Relaxed structures from a DFT study of Hf(NEtMe)4 adsorbed on fluorinated wurtzite ZnO(10-10), with 11.9 F per nm²

They can include metastable forms and reference structures, such as a clean host or a free molecule. Learned potentials proposed many of the starting structures, and made any amorphous part.

A slab (C12F48H32HfN4O72Zn96), relaxed in r2SCAN+rVV10 with the first 108 atoms held:
265
Lattice="13.9097 0 0 -5.8234 14.46 0 0 0 37" pbc="T T F"
F 13.657 0.016 5
F 5.731 2.426 5
F 11.716 4.836 5
F 3.79 7.246 5
F 9.775 9.656 5
F 1.849 12.066 5
F 2.727 1.533 5.566
F 8.711 3.943 5.566
F 0.785 6.353 5.566
F 6.77 8.763 5.566
F -1.156 11.173 5.566
F 4.829 13.583 5.566
Zn 1.245 0.408 6.164
Zn 7.229 2.818 6.164
Zn -0.696 5.228 6.164
Zn 5.288 7.638 6.164
Zn -2.637 10.048 6.164
Zn 3.347 12.458 6.164
Zn 4.421 1.987 6.353
Zn 10.405 4.397 6.353
Zn 2.48 6.807 6.353
Zn 8.464 9.217 6.353
Zn 0.539 11.627 6.353
Zn 6.523 14.037 6.353
O 8.132 1.248 6.753
O 0.207 3.658 6.753
O 6.191 6.068 6.753
O -1.734 8.478 6.753
O 4.25 10.888 6.753
O -3.675 13.298 6.753
F 5.126 0.111 6.923
F 11.11 2.521 6.923
F 3.185 4.931 6.923
F 9.169 7.341 6.923
F 1.244 9.751 6.923
F 7.228 12.161 6.923
Zn 7.046 0.009 7.645
O 13.606 0.582 7.563
Zn -0.88 2.418 7.645
O 5.681 2.992 7.563
Zn 5.105 4.829 7.645
O 11.665 5.402 7.563
Zn -2.821 7.239 7.645
O 3.74 7.812 7.563
Zn 3.163 9.649 7.645
O 9.724 10.222 7.563
Zn -4.762 12.059 7.645
O 1.798 12.632 7.563
Zn 9.713 1.339 7.679
Zn 1.788 3.749 7.679
Zn 7.772 6.159 7.679
Zn -0.153 8.569 7.679
Zn 5.831 10.979 7.679
Zn -2.094 13.389 7.679
F 2.922 2.118 7.988
F 8.906 4.528 7.988
F 0.981 6.938 7.988
F 6.965 9.348 7.988
F -0.961 11.758 7.988
F 5.024 14.168 7.988
Zn 13.888 0.024 9.412
Zn 5.962 2.434 9.412
Zn 11.947 4.844 9.412
Zn 4.021 7.254 9.412
Zn 10.005 9.664 9.412
Zn 2.08 12.074 9.412
O 6.696 0.603 9.505
O 12.681 3.013 9.505
O 4.755 5.423 9.505
O 10.739 7.833 9.505
O 2.814 10.243 9.505
O 8.798 12.653 9.505
O 9.691 1.833 9.573
O 1.766 4.242 9.573
O 7.75 6.652 9.573
O -0.175 9.062 9.573
O 5.809 11.473 9.573
O -2.116 13.883 9.573
Zn 3 1.22 9.766
Zn 8.985 3.63 9.766
Zn 1.059 6.04 9.766
Zn 7.043 8.45 9.766
Zn -0.882 10.86 9.766
Zn 5.102 13.27 9.766
Zn 8.406 0.615 10.447
Zn 11.454 1.827 10.44
Zn 0.481 3.025 10.447
Zn 3.529 4.237 10.44
Zn 6.465 5.435 10.447
Zn 9.513 6.647 10.44
Zn -1.46 7.845 10.447
Zn 1.588 9.057 10.44
Zn 4.524 10.255 10.447
Zn 7.572 11.467 10.44
Zn -3.401 12.665 10.447
Zn -0.353 13.877 10.44
O 12.227 0.025 10.519
O 1.209 1.193 10.48
O 4.302 2.435 10.519
O 7.193 3.603 10.48
O 10.286 4.845 10.519
O -0.732 6.013 10.48
O 2.361 7.255 10.519
O 5.252 8.423 10.48
O 8.345 9.665 10.519
O -2.673 10.833 10.48
O 0.42 12.075 10.519
O 3.311 13.243 10.48
Zn 1.452 0.6 12.345
O 8.182 1.168 12.342
O 11.268 2.401 12.318
Zn 7.433 2.986 12.342
O 0.224 3.591 12.323
O 3.296 4.85 12.289
Zn -0.509 5.423 12.341
O 6.206 6.016 12.338
O 9.302 7.261 12.295
Zn 5.469 7.845 12.343
O -1.728 8.405 12.315
O 1.335 9.634 12.295
O 7.369 12.042 12.34
Zn 3.517 12.652 12.349
O -3.635 13.225 12.349
O -0.539 14.458 12.314
Zn 4.537 1.807 12.374
Zn 10.536 4.219 12.369
Zn 2.593 6.679 12.384
Zn 8.581 9.083 12.375
Zn -2.438 10.241 12.352
O 4.277 10.81 12.375
Zn 0.666 11.483 12.382
Zn 6.643 13.879 12.372
Zn 2.022 3.614 13.039
Zn 8.024 5.992 12.984
Zn 9.963 1.204 13.091
Zn 0.052 8.44 13.098
Zn 6.055 10.871 13.139
Zn -1.836 13.24 13.066
O 2.752 1.818 13.216
O 8.742 4.207 13.184
O 0.805 6.637 13.205
O -1.12 11.44 13.225
O 4.853 13.845 13.205
O -0.227 0.593 13.326
O 5.749 2.994 13.308
O 11.718 5.425 13.326
O 6.778 9.049 13.25
O -4.122 10.246 13.348
O 1.855 12.671 13.348
Zn 6.938 0.033 13.439
Zn -0.976 2.421 13.412
Zn 4.975 4.793 13.351
Zn 10.965 7.249 13.398
O 3.812 7.868 13.376
Zn 2.986 9.667 13.417
Zn 9.047 12.07 13.433
F 9.81 2.155 14.85
F 8.077 6.727 14.823
F -1.939 14.164 14.835
F 1.717 4.309 14.859
F -0.504 9.039 14.903
Zn 6.981 8.384 15.029
F 6.018 11.71 15.002
Zn 2.765 1.373 15.118
Zn 8.728 3.868 15.114
Zn 0.818 6.084 15.071
O 2.281 10.16 15.122
Zn -1.016 10.971 15.123
Zn 4.853 13.373 15.094
Zn 0.103 0.015 15.19
Zn 6.095 2.562 15.218
O 12.653 3.016 15.244
Zn -1.82 4.861 15.181
O 4.548 5.267 15.156
Zn 4.136 7.151 15.156
O 10.744 7.801 15.247
Zn -3.695 9.643 15.191
Zn 2.2 12.023 15.24
O 6.658 0.705 15.252
O 8.782 12.636 15.296
F 12.043 0.198 15.732
F 2.267 7.156 15.865
F 8.235 9.66 15.863
F 0.233 12.284 15.899
F 4.187 2.46 15.982
O 7.115 3.925 16.001
F 10.204 4.888 15.961
O -2.618 10.905 16.049
O 3.265 13.343 16.015
O 1.2 1.247 16.078
O -0.709 6.06 16.091
O 5.715 7.62 16.179
Zn 11.377 2.039 16.428
Zn -0.453 14.153 16.439
Zn 3.506 4.381 16.526
Zn 6.291 5.587 16.517
Zn 9.652 6.817 16.548
Zn -1.45 7.761 16.54
Zn 7.59 11.542 16.469
Zn 8.199 0.466 16.592
Zn 0.32 2.861 16.598
Zn 1.833 9.066 16.578
Zn -3.523 12.467 16.622
F 9.725 1.505 17.274
F 1.851 3.887 17.328
F -2.127 13.655 17.281
F 7.997 6.409 17.368
F 0.146 8.688 17.354
F 3.527 8.834 17.521
F 6.128 10.749 17.545
H 5.738 13.089 17.685
F 6.682 0.172 17.799
F 12.726 2.426 17.785
F 4.8 5.167 17.775
F -2.905 7.424 17.815
Zn 5.447 8.61 17.762
F 8.988 11.784 17.808
H 7.44 13.613 17.892
C 6.45 13.547 18.383
H 11.941 0.125 18.528
H 1.815 10.663 18.579
H 2.241 12.919 18.55
H 8.046 9.839 18.757
H 3.882 13.501 18.773
H 8.132 8.071 18.917
C 3.086 12.924 19.25
C 7.729 8.987 19.36
N 3.528 11.541 19.446
N 6.248 8.927 19.486
C 2.393 10.647 19.524
H -4.947 14.158 19.522
H 3.958 7.358 19.641
N 6.482 12.826 19.633
H 2.694 9.616 19.702
Hf 5.464 11.067 19.776
H 6.408 6.917 20.103
H 8.094 0.156 20.311
H 1.688 10.938 20.313
C 5.92 7.842 20.438
H 8.178 9.092 20.353
H -4.771 12.635 20.392
C -5.201 13.637 20.448
C 2.675 13.627 20.537
C 4.434 7.611 20.594
H 12.619 0.13 20.71
C 7.201 13.568 20.664
H 3.941 8.489 21.015
H 1.905 13.069 21.074
H 3.539 13.743 21.194
H 4.255 6.775 21.271
H -4.727 14.179 21.269
H 6.359 8.096 21.41
H 6.987 13.105 21.629
H 7.561 10.622 21.719
N 5.469 10.855 21.792
H 3.427 10.894 22.137
C 6.745 10.638 22.449
C 4.349 10.837 22.72
H 6.769 9.686 23
H 6.991 11.433 23.164
H 4.42 12.938 23.235
H 4.33 9.874 23.258
C 4.36 11.973 23.74
H 3.445 11.953 24.334
H 5.2 11.894 24.43

The free adsorbate (C12H32HfN4), relaxed in r2SCAN+rVV10:
49
C12H32HfN4
Hf -0.267 -0.257 -0.137
C 3.936 -0.203 -0.704
C 2.746 -0.357 0.239
N 1.6 -1.063 -0.318
C 1.907 -2.43 -0.693
H 4.366 -1.171 -0.963
H 3.645 0.298 -1.628
H 4.721 0.387 -0.225
H 2.414 0.639 0.562
H 3.092 -0.873 1.151
H 0.991 -2.968 -0.943
H 2.575 -2.493 -1.562
H 2.395 -2.973 0.132
C -0.07 3.127 1.998
C -1.018 1.933 1.943
N -0.354 0.669 1.667
C 0.341 0.124 2.817
H 0.432 3.247 1.036
H 0.694 2.999 2.767
H -0.614 4.048 2.22
H -1.573 1.857 2.891
H -1.764 2.116 1.163
H 1.125 0.793 3.197
H 0.827 -0.821 2.557
H -0.352 -0.08 3.646
C 1.381 1.85 -2.419
C -0.123 2.018 -2.463
N -0.802 1.163 -1.516
C -2.241 1.361 -1.578
H 1.66 0.821 -2.651
H 1.77 2.086 -1.424
H 1.869 2.512 -3.136
H -0.382 3.071 -2.262
H -0.485 1.815 -3.486
H -2.761 0.702 -0.872
H -2.644 1.145 -2.579
H -2.52 2.396 -1.328
C -2.37 -2.1 2.074
C -2.536 -2.479 0.616
N -1.609 -1.788 -0.251
C -1.74 -2.227 -1.63
H -3.086 -2.641 2.694
H -2.522 -1.029 2.221
H -1.365 -2.343 2.425
H -3.574 -2.278 0.298
H -2.399 -3.568 0.506
H -2.754 -2.06 -2.025
H -1.511 -3.297 -1.744
H -1.05 -1.679 -2.287
